Relaxed crystal structures

CdNiSnO4 (Imma), relaxed in r2SCAN:
{"group": "Imma", "cell": {"a": 6.22, "b": 6.378, "c": 8.85}, "sites": [["Cd", "4e", 0, 0.25, 0.6381], ["Ni", "4c", 0.25, 0.25, 0.25], ["Sn", "4a", 0, 0, 0], ["O", "8h", 0, 0.034, 0.2292], ["O", "8i", 0.2202, 0.25, 0.0099]]}

Li2MnSnO4 (I-4m2), relaxed in r2SCAN:
{"group": "I-4m2", "cell": {"a": 4.193, "c": 9.409}, "sites": [["Li", "2a", 0, 0, 0], ["Li", "2c", 0, 0.5, 0.25], ["Mn", "2b", 0, 0, 0.5], ["Sn", "2d", 0, 0.5, 0.75], ["O", "4e", 0, 0, 0.2549], ["O", "4f", 0, 0.5, 0.5346]]}

Li2ZnSnO4 (I-4m2), relaxed in r2SCAN:
{"group": "I-4m2", "cell": {"a": 4.186, "c": 8.944}, "sites": [["Li", "2a", 0, 0, 0], ["Li", "2c", 0, 0.5, 0.25], ["Zn", "2b", 0, 0, 0.5], ["Sn", "2d", 0, 0.5, 0.75], ["O", "4e", 0, 0, 0.2571], ["O", "4f", 0, 0.5, 0.5242]]}

Li2NiSnO4 (I-4m2), relaxed in r2SCAN:
{"group": "I-4m2", "cell": {"a": 4.182, "c": 8.672}, "sites": [["Li", "2a", 0, 0, 0], ["Li", "2c", 0, 0.5, 0.25], ["Ni", "2b", 0, 0, 0.5], ["Sn", "2d", 0, 0.5, 0.75], ["O", "4e", 0, 0, 0.2601], ["O", "4f", 0, 0.5, 0.5173]]}

MgZnSnO4 (Imma), relaxed in r2SCAN:
{"group": "Imma", "cell": {"a": 6.042, "b": 6.224, "c": 8.683}, "sites": [["Mg", "4e", 0, 0.25, 0.6372], ["Zn", "4c", 0.25, 0.25, 0.25], ["Sn", "4a", 0, 0, 0], ["O", "8h", 0, 0.0154, 0.2343], ["O", "8i", 0.2328, 0.25, -0.0001]]}
